Relaxed surfaces of LuGaO3 (P63cm)

Miller indices refer to the conventional cell with roughly a = 5.9 Å, c = 11.6 Å. A slab's termination, or an adsorbate's site, needn't be the most stable one. Unless it was free, the lattice is the bulk crystal's, which may come from another functional.

A (11-20) slab (24 Ga, 24 Lu and 72 O atoms), relaxed in r2SCAN:
120
Lattice="10.2771 0 0 0 11.6142 0 0 0 26.4563" pbc="T T F"
O 0 1.498 7.608
O 3.318 4.941 7.742
O 6.959 4.941 7.742
O 3.529 1.366 7.792
O 6.748 1.366 7.792
O 0 5.065 7.874
Ga 3.424 3.159 8.078
Ga 6.854 3.159 8.078
Ga 0 3.275 8.064
Lu 5.139 0.084 8.778
Lu 1.679 0.622 8.794
Lu 8.598 0.622 8.794
Lu 5.139 5.675 8.838
Lu 1.747 6.239 8.788
Lu 8.53 6.239 8.788
O 1.714 8.602 8.872
O 8.563 8.602 8.872
O 5.139 9.426 8.919
O 1.708 2.987 8.977
O 8.569 2.987 8.977
O 5.139 3.389 8.995
O 0 10.913 9.492
O 3.641 7.04 9.625
O 6.636 7.04 9.625
Ga 0 8.949 9.631
Ga 3.418 9.005 9.646
Ga 6.859 9.005 9.646
O 3.2 10.952 9.749
O 7.077 10.952 9.749
O 0 6.963 9.892
O 5.139 1.243 10.611
O 1.885 5.089 10.689
O 8.392 5.089 10.689
O 1.55 1.286 10.864
O 8.727 1.286 10.864
Ga 1.722 3.202 10.896
Ga 5.139 3.162 10.915
Ga 8.555 3.202 10.896
O 5.139 5.059 10.968
Lu 3.408 0.419 11.736
Lu 6.869 0.419 11.736
Lu 0 5.828 11.738
Lu 3.439 6.337 11.729
Lu 6.839 6.337 11.729
O 3.421 8.773 11.68
O 6.856 8.773 11.68
O 0 9.244 11.665
Lu 0 11.563 11.72
O 3.426 2.929 11.807
O 6.851 2.929 11.807
O 0 3.491 11.798
O 5.139 10.866 12.542
Ga 1.711 8.977 12.649
Ga 5.139 8.997 12.643
Ga 8.566 8.977 12.649
O 1.574 7.084 12.652
O 8.703 7.084 12.652
O 1.839 10.855 12.822
O 8.438 10.855 12.822
O 5.139 7.115 12.919
O 0 1.308 13.537
O 3.299 5.048 13.634
O 6.978 5.048 13.634
O 3.564 1.277 13.804
O 6.713 1.277 13.804
Ga 0 3.189 13.813
Ga 3.427 3.169 13.807
Ga 6.85 3.169 13.807
O 0 5.059 13.915
O 1.712 8.736 14.65
O 8.565 8.736 14.65
Lu 5.139 0.021 14.719
Lu 1.7 0.529 14.728
Lu 8.577 0.529 14.728
Lu 5.139 5.756 14.737
Lu 1.731 6.226 14.721
Lu 8.546 6.226 14.721
O 5.139 9.298 14.658
O 1.718 2.966 14.776
O 8.56 2.966 14.776
O 5.139 3.437 14.791
Ga 0 8.969 15.541
O 0 10.866 15.488
O 3.588 7.093 15.592
O 6.689 7.093 15.592
Ga 3.416 9.009 15.561
Ga 6.861 9.009 15.561
O 0 7.05 15.846
O 3.253 10.896 15.767
O 7.024 10.896 15.767
O 5.139 1.155 16.564
O 1.938 5.144 16.707
O 8.339 5.144 16.707
O 1.498 1.233 16.831
O 8.78 1.233 16.831
Ga 5.139 3.142 16.825
Ga 1.721 3.198 16.81
Ga 8.556 3.198 16.81
O 5.139 5.105 16.964
O 0 3.618 17.537
O 3.43 8.794 17.479
O 6.847 8.794 17.479
O 0 9.196 17.462
O 3.425 2.795 17.584
O 6.852 2.795 17.584
Lu 0 11.482 17.619
Lu 3.391 0.432 17.668
Lu 6.886 0.432 17.668
Lu 0 5.891 17.678
Lu 3.46 6.429 17.662
Lu 6.817 6.429 17.662
Ga 1.715 8.966 18.378
Ga 8.562 8.966 18.378
Ga 5.139 9.082 18.392
O 5.139 10.872 18.583
O 1.61 7.173 18.665
O 8.668 7.173 18.665
O 1.82 10.748 18.714
O 8.457 10.748 18.714
O 5.139 7.305 18.848

A (21-30) slab (36 Ga, 36 Lu and 108 O atoms), relaxed in r2SCAN with the first 76 atoms held:
180
Lattice="11.6142 0 0 0 15.6986 0 0 0 27.7613" pbc="T T F"
Ga 8.991 4.108 11.562
Ga 3.184 9.34 11.557
O 1.289 9.504 11.614
Lu 0.483 14.577 11.559
O 2.952 14.577 11.559
Lu 6.29 14.577 11.559
O 8.759 14.577 11.559
O 10.87 3.985 11.669
O 10.87 0.716 12.042
O 1.289 5.948 12.04
Ga 8.991 0.747 12.202
Ga 3.184 5.981 12.211
O 3.459 11.213 12.206
Lu 5.796 11.213 12.206
O 9.266 11.213 12.206
Lu 11.603 11.213 12.206
O 7.096 0.78 12.373
O 5.063 6.012 12.371
O 5.063 2.743 12.744
O 7.096 12.922 12.799
Ga 3.184 2.62 12.851
Lu 0.483 7.849 12.854
O 2.952 7.849 12.854
Lu 6.29 7.849 12.854
O 8.759 7.849 12.854
Ga 8.991 13.087 12.856
O 10.87 13.24 12.909
O 1.289 2.489 12.965
O 7.096 9.846 13.391
O 5.063 14.793 13.447
Lu 0.483 4.485 13.501
O 2.952 4.485 13.501
Lu 6.29 4.485 13.501
O 8.759 4.485 13.501
Ga 8.991 9.714 13.505
Ga 3.184 14.946 13.5
O 10.87 9.592 13.611
O 1.289 15.111 13.557
O 10.87 6.323 13.985
O 1.289 11.555 13.983
O 3.459 1.121 14.149
Lu 5.796 1.121 14.149
O 9.266 1.121 14.149
Lu 11.603 1.121 14.149
Ga 8.991 6.353 14.144
Ga 3.184 11.588 14.154
O 7.096 6.386 14.315
O 5.063 11.619 14.313
O 7.096 2.83 14.741
O 5.063 8.349 14.687
Ga 8.991 2.995 14.798
Ga 3.184 8.227 14.793
Lu 0.483 13.456 14.796
O 2.952 13.456 14.796
Lu 6.29 13.456 14.796
O 8.759 13.456 14.796
O 10.87 3.148 14.851
O 1.289 8.095 14.907
O 7.096 15.453 15.333
O 5.063 4.701 15.389
Ga 3.184 4.854 15.442
Lu 0.483 10.092 15.443
O 2.952 10.092 15.443
Lu 6.29 10.092 15.443
O 8.759 10.092 15.443
Ga 8.991 15.321 15.447
O 1.289 5.019 15.499
O 10.87 15.198 15.553
O 1.289 1.463 15.925
O 10.87 11.929 15.927
Ga 3.184 1.496 16.096
O 3.459 6.728 16.091
Lu 5.796 6.728 16.091
O 9.266 6.728 16.091
Lu 11.603 6.728 16.091
Ga 8.991 11.96 16.086
O 4.987 13.734 7.618
O 1.342 13.999 7.666
Ga 3.183 13.985 7.95
O 1.476 10.446 8.113
O 5.057 10.478 8.379
Lu 11.543 15.561 8.439
O 3.495 0.054 8.479
Ga 3.263 10.54 8.526
O 9.321 15.465 8.453
Lu 5.746 15.695 8.456
O 7.163 1.629 8.806
O 4.955 7.199 8.871
O 10.769 1.886 8.974
O 1.347 7.011 8.964
Lu 0.641 12.295 8.986
Lu 6.211 12.341 8.967
Ga 8.973 1.499 9.115
O 8.589 12.3 9.104
O 2.988 12.394 9.105
Ga 3.155 7.148 9.17
O 6.991 14.348 9.482
O 4.92 3.611 9.605
O 1.353 3.923 9.63
Lu 6.254 8.93 9.632
Lu 0.584 9.005 9.613
Ga 8.966 14.047 9.624
O 2.966 9.011 9.713
O 10.946 13.94 9.715
O 8.622 8.982 9.757
Ga 3.135 3.757 9.873
O 10.916 10.801 10.011
O 1.228 0.321 10.064
Ga 8.946 10.792 10.213
Ga 3.171 0.398 10.292
Lu 0.04 5.632 10.269
Lu 5.71 5.608 10.293
O 3.422 5.651 10.374
O 9.379 5.651 10.435
O 6.95 10.847 10.403
O 5.091 0.436 10.464
Lu 0.407 2.282 10.808
Lu 6.311 2.284 10.817
O 7.026 7.247 10.829
O 5.078 12.84 10.802
O 8.739 2.214 10.94
Ga 8.998 7.464 10.861
O 10.958 7.696 10.878
O 2.901 2.177 10.972
O 1.301 12.562 11.034
Ga 3.202 12.735 10.998
O 7.077 4.255 11.392
O 5.069 9.167 11.49
O 5.09 1.498 16.312
O 7.08 11.992 16.275
O 3.003 3.387 16.698
O 8.792 3.428 16.671
O 7.109 8.43 16.675
Ga 9.008 8.579 16.652
O 5.168 14.016 16.698
Lu 0.505 3.319 16.825
Lu 6.222 3.324 16.828
O 10.889 8.78 16.793
Ga 3.211 13.852 16.786
O 1.232 13.65 16.896
O 7.058 5.346 17.243
O 2.848 15.662 17.244
O 8.75 15.655 17.281
Lu 6.4 0.01 17.381
Ga 9.011 5.204 17.373
O 5.165 10.262 17.429
Ga 3.206 10.505 17.424
Lu 0.481 15.663 17.375
O 10.927 5.111 17.535
O 1.225 10.698 17.468
Ga 9.042 1.85 17.776
O 1.181 7.136 17.847
O 10.832 1.779 17.862
O 3.602 12.312 17.858
O 9.228 12.3 17.93
Ga 3.193 7.252 18.047
Lu 5.877 12.335 18.044
Lu 11.524 12.338 17.999
O 7.268 1.901 18.202
O 5.157 7.177 18.25
Ga 3.211 4.101 18.536
O 8.81 8.906 18.546
O 2.83 9.01 18.546
Ga 8.973 14.165 18.484
O 5.032 4.01 18.685
Lu 0.426 9.032 18.661
Lu 6.452 8.959 18.683
O 7.166 14.089 18.742
O 10.773 14.333 18.725
O 1.43 3.675 18.831
Ga 8.988 10.758 19.116
O 8.696 5.553 19.184
Lu 0.577 5.67 19.203
Lu 6.379 5.68 19.216
O 2.864 5.826 19.214
O 7.191 10.943 19.337
O 10.779 10.731 19.434
Ga 9.056 7.313 19.715
O 10.883 7.376 19.894
O 7.249 7.498 20.171

A (10-10) slab (12 Ga, 12 Lu and 36 O atoms), relaxed in r2SCAN:
60
Lattice="5.9335 0 0 0 11.6142 0 0 0 24.0938" pbc="T T F"
O 1.735 4.958 7.639
O 4.198 10.765 7.639
O 2.023 1.345 7.783
O 3.91 7.152 7.783
Lu 5.861 0.561 7.891
O 5.797 2.837 7.891
Lu 0.073 6.368 7.891
O 0.137 8.644 7.891
Ga 1.714 3.153 7.995
Ga 4.22 8.961 7.995
Lu 2.944 0.018 9.344
Lu 2.989 5.826 9.344
O 5.111 5.122 9.42
O 0.822 10.929 9.42
O 4.727 1.245 9.541
Ga 4.886 3.192 9.484
O 2.955 3.473 9.529
O 1.207 7.052 9.541
Ga 1.048 8.999 9.484
O 2.978 9.28 9.529
O 2.043 1.303 11.02
O 3.89 7.11 11.02
Lu 5.922 0.469 11.239
O 5.896 2.978 11.173
Ga 1.957 3.199 11.22
Lu 0.011 6.276 11.239
O 0.038 8.785 11.173
Ga 3.976 9.006 11.22
O 1.9 5.072 11.325
O 4.033 10.879 11.325
O 4.867 5.072 12.768
O 1.067 10.879 12.768
Lu 2.956 0.469 12.855
O 2.929 2.978 12.921
Ga 4.924 3.199 12.873
Lu 2.978 6.276 12.855
O 3.005 8.785 12.921
Ga 1.009 9.006 12.873
O 5.01 1.303 13.074
O 0.923 7.11 13.074
O 1.76 1.245 14.553
Ga 1.919 3.192 14.609
O 5.922 3.473 14.565
O 4.174 7.052 14.553
Ga 4.015 8.999 14.609
O 0.012 9.28 14.565
O 2.144 5.122 14.674
O 3.789 10.929 14.674
Lu 5.911 0.018 14.75
Lu 0.022 5.826 14.75
Ga 4.681 3.153 16.099
Ga 1.253 8.961 16.099
Lu 2.894 0.561 16.202
O 2.83 2.837 16.203
Lu 3.039 6.368 16.202
O 3.104 8.644 16.203
O 4.99 1.345 16.31
O 0.944 7.152 16.31
O 4.702 4.958 16.455
O 1.232 10.765 16.455
